Relaxed point defects in W3Zn2O8 (P63mc)

Each is one defect in a periodic cell, named by the atoms that it adds and removes. Nearby atoms may have rearranged, and its site needn't be the most stable one. Unless it was free, the lattice is the bulk crystal's, which may come from another functional.

W in place of one Zn atom (O48W19Zn11, charge +1, atomic moments summing to 2.9 μB), loosely relaxed in r2SCAN:
78
Lattice="0 0 9.9696 8.6664 5.0036 0 0 10.0071 0" pbc="T T T"
Zn 2.89 1.668 0.159
Zn 0 6.674 0.159
Zn 5.777 6.672 0.158
O 1.449 0.838 1.314
O 2.89 3.331 1.312
O 1.44 5.842 1.312
O 4.337 5.841 1.304
O 7.217 5.84 1.312
O 0.001 8.336 1.304
O 5.777 8.335 1.313
O 4.33 10.845 1.305
O 7.228 10.845 1.314
O 5.779 3.336 1.439
O 2.889 8.342 1.439
O 0 3.336 1.455
W 1.651 4.29 2.471
W 4.155 4.282 2.486
W 8.665 6.433 2.472
W 2.896 6.463 2.486
W 1.258 9.273 2.487
W 4.511 9.286 2.487
W 7.015 9.293 2.473
W 5.77 11.466 2.487
W 7.408 14.277 2.487
O 4.435 2.563 3.624
O 5.779 4.888 3.622
O 1.547 7.564 3.624
O 4.233 7.566 3.622
O 2.888 9.891 3.623
O 7.121 12.567 3.622
O 1.344 2.562 3.665
O 0.002 4.887 3.666
O 7.322 7.564 3.668
O 2.896 5.009 3.921
O 0.001 10 3.922
O 5.77 10.012 3.922
Zn 5.722 6.64 4.486
Zn 0.001 6.736 4.485
Zn 2.944 11.645 4.485
W -0.001 3.336 5.114
Zn 5.777 3.336 5.168
Zn 2.888 8.34 5.168
O 1.406 4.149 6.314
O 4.328 4.171 6.287
O 7.224 4.174 6.288
O 2.886 6.667 6.287
O 8.666 6.716 6.314
O 1.442 9.178 6.287
O 4.337 9.174 6.288
O 7.26 9.152 6.314
O 5.78 11.672 6.288
O 2.887 1.67 6.427
O 0 6.671 6.428
O 5.778 6.673 6.429
W 2.898 3.545 7.489
W 1.629 5.742 7.49
W 4.142 5.728 7.475
W 7.397 5.727 7.489
W 5.769 8.548 7.489
W 0.001 8.56 7.473
W 1.268 10.73 7.49
W 4.523 10.733 7.473
W 7.037 10.746 7.49
O 1.546 2.444 8.626
O 4.233 2.45 8.614
O 0 5.122 8.627
O 5.78 5.118 8.614
O 1.348 7.446 8.614
O 7.119 7.447 8.627
O 4.433 7.452 8.614
O 2.885 10.12 8.613
O 7.318 12.45 8.613
O 2.891 5.006 8.917
O -0.001 10.004 8.917
O 5.774 10.009 8.918
Zn -0.001 3.336 9.459
Zn 5.778 3.337 9.454
Zn 2.889 8.34 9.454

One Zn vacancy (O128W48Zn31, charge -2), loosely relaxed in r2SCAN:
207
Lattice="-8.6664 -5.0036 -9.9696 -8.6664 -5.0036 9.9696 -5.7776 10.0071 -9.9696" pbc="T T T"
W -13.186 4.288 -17.454
O -12.897 2.555 -16.302
Zn -14.445 1.674 -15.462
Zn -11.568 3.351 -14.781
O -17.334 1.67 -13.643
O -11.56 1.669 -13.645
O -15.885 4.16 -13.635
O -13.004 4.159 -13.633
O -10.111 4.165 -13.646
O -14.446 1.666 -13.509
O -11.552 6.668 -13.508
W -11.56 -1.454 -12.46
W -18.594 0.727 -12.463
W -16.077 0.728 -12.46
W -12.817 0.727 -12.46
W -10.3 0.727 -12.465
W -9.925 5.729 -12.46
W -14.446 3.55 -12.445
O -10.206 -2.557 -11.334
O -20.225 0.118 -11.325
O -14.445 0.113 -11.322
O -15.795 2.436 -11.305
O -13.096 2.435 -11.31
O -10.011 2.44 -11.327
O -11.532 5.11 -11.322
O -10.193 7.429 -11.322
O -17.337 0.004 -11.023
O -11.556 0.001 -11.027
O -8.664 4.997 -11.024
Zn -14.449 -1.671 -10.478
Zn -8.666 -1.669 -10.491
Zn -11.552 3.338 -10.48
Zn -11.543 -3.328 -9.78
Zn -14.447 1.665 -9.793
Zn -8.665 1.652 -9.79
Zn -11.548 6.666 -9.81
O -12.998 -4.17 -8.654
O -10.098 -4.196 -8.692
O -11.571 -1.644 -8.693
O -21.676 0.808 -8.693
O -18.777 0.834 -8.655
O -10.138 0.837 -8.694
O -7.193 0.837 -8.694
O -14.446 3.336 -8.652
O -8.665 3.335 -8.659
O -12.994 5.837 -8.651
O -7.221 5.831 -8.652
O -17.337 -1.67 -8.647
O -8.666 -1.668 -8.558
O -15.894 0.837 -8.649
O -13.012 0.841 -8.65
O -10.113 5.835 -8.648
O -5.777 8.324 -8.65
O -20.216 -1.672 -8.526
O -14.453 -1.668 -8.525
O -17.326 3.334 -8.525
O -11.556 3.342 -8.527
O -8.67 8.331 -8.525
W -9.923 -5.72 -7.485
W -14.434 -3.546 -7.467
W -8.665 -3.527 -7.472
W -18.598 -0.72 -7.467
W -16.078 -0.722 -7.47
W -12.804 -0.731 -7.485
W -10.276 -0.738 -7.472
W -7.056 -0.738 -7.473
W -11.545 1.447 -7.486
W -5.786 1.447 -7.486
W -17.342 1.458 -7.465
W -13.186 4.274 -7.471
W -9.922 4.267 -7.47
W -7.408 4.266 -7.468
W -8.663 6.451 -7.471
O -10.067 -2.476 -6.486
O -7.266 -2.476 -6.486
O -8.666 -0.05 -6.486
O -11.552 -5.112 -6.334
O -18.878 -2.444 -6.333
O -15.79 -2.443 -6.334
O -13.091 -2.446 -6.335
O -20.223 -0.107 -6.333
O -14.449 -0.116 -6.333
O -15.986 2.559 -6.334
O -12.901 2.563 -6.333
O -10.204 2.554 -6.336
O -7.127 2.554 -6.335
O -4.432 2.564 -6.333
O -11.554 4.889 -6.335
O -5.776 4.891 -6.336
O -10.009 7.56 -6.335
O -7.324 7.558 -6.334
O -14.441 -5.003 -6.033
O -8.666 -4.994 -6.044
O -17.337 0.003 -6.029
O -11.546 -0.004 -6.044
O -5.787 -0.004 -6.044
O -8.665 4.997 -6.031
Zn -17.333 -3.333 -5.499
Zn -11.485 -3.298 -5.481
Zn -5.849 -3.295 -5.477
Zn -8.667 1.59 -5.482
Zn -14.439 1.666 -5.493
Zn -11.552 6.671 -5.499
Zn -11.539 -6.66 -4.817
Zn -14.424 -1.665 -4.817
Zn -11.545 3.317 -4.817
Zn -5.785 3.32 -4.814
O -18.78 -5.84 -3.677
O -15.891 -5.84 -3.682
O -12.999 -5.844 -3.681
O -8.666 -3.362 -3.653
O -14.448 -3.335 -3.683
O -15.885 -0.837 -3.674
O -13.006 -0.827 -3.666
O -10.133 -0.821 -3.653
O -7.201 -0.823 -3.652
O -4.327 -0.827 -3.664
O -17.328 1.668 -3.674
O -11.565 1.67 -3.666
O -5.77 1.67 -3.665
O -15.891 4.165 -3.672
O -12.999 4.165 -3.675
O -10.115 4.172 -3.676
O -7.219 4.173 -3.673
O -4.339 4.169 -3.673
O -17.336 -3.338 -3.55
O -11.557 -3.338 -3.543
O -14.446 1.668 -3.54
O -8.667 1.672 -3.541
O -2.887 1.669 -3.541
O -11.558 6.668 -3.549
W -14.444 -6.458 -2.499
W -15.703 -4.278 -2.5
W -13.185 -4.277 -2.498
W -9.909 -4.272 -2.495
W -7.425 -4.272 -2.493
W -17.333 -1.456 -2.495
W -11.543 -1.443 -2.495
W -5.791 -1.443 -2.493
W -16.074 0.723 -2.491
W -12.814 0.726 -2.477
W -10.3 0.71 -2.494
W -7.034 0.709 -2.494
W -4.52 0.727 -2.477
W -14.444 3.547 -2.491
W -8.669 3.549 -2.49
W -13.186 5.727 -2.495
O -15.792 -7.564 -1.365
O -13.104 -7.564 -1.357
O -17.335 -4.893 -1.366
O -11.581 -4.897 -1.357
O -15.991 -2.564 -1.359
O -12.919 -2.579 -1.358
O -15.791 2.444 -1.353
O -10.007 2.468 -1.352
O -7.33 2.467 -1.352
O -10.227 -2.569 -1.326
O -7.106 -2.57 -1.324
O -14.453 0.114 -1.338
O -8.668 0.131 -1.325
O -2.88 0.118 -1.341
O -13.104 2.452 -1.341
O -4.228 2.452 -1.341
O -14.448 -5.006 -1.064
O -14.443 5.002 -1.057
O -8.668 -5.005 -1.039
O -11.557 0 -1.041
O -5.777 0.001 -1.04
Zn -11.564 -6.665 -0.508
Zn -14.444 -1.678 -0.513
Zn -8.667 -1.671 -0.528
Zn -2.894 -1.668 -0.509
Zn -11.552 3.339 -0.509
Zn -14.455 -8.331 0.187
Zn -11.558 -3.343 0.156
Zn -14.445 1.664 0.175
Zn -8.663 1.67 0.161
O -14.426 -6.648 1.276
O -12.984 -4.162 1.321
O -10.11 -4.169 1.316
O -11.553 -1.669 1.315
O -5.769 -1.671 1.32
O -12.999 0.832 1.316
O -10.108 0.839 1.319
O -7.219 0.841 1.321
O -14.441 -1.662 1.441
O -8.662 -1.666 1.44
W -13.195 -5.734 2.486
W -9.927 -5.728 2.5
W -8.664 -3.551 2.493
W -12.812 -0.73 2.498
W -10.295 -0.726 2.493
W -7.029 -0.724 2.492
W -4.51 -0.722 2.502
W -11.557 1.454 2.5
O -12.908 -7.45 3.637
O -11.55 -5.119 3.639
O -10.011 -2.445 3.634
O -7.32 -2.443 3.633
O -8.663 -0.116 3.633
O -8.666 -5 3.936
O -11.552 -0.003 3.935
Zn -11.562 -3.337 4.476
Zn -11.573 -6.672 5.158
Zn -8.667 -1.672 5.153
O -8.669 -3.339 6.293
W -9.927 -4.282 7.479
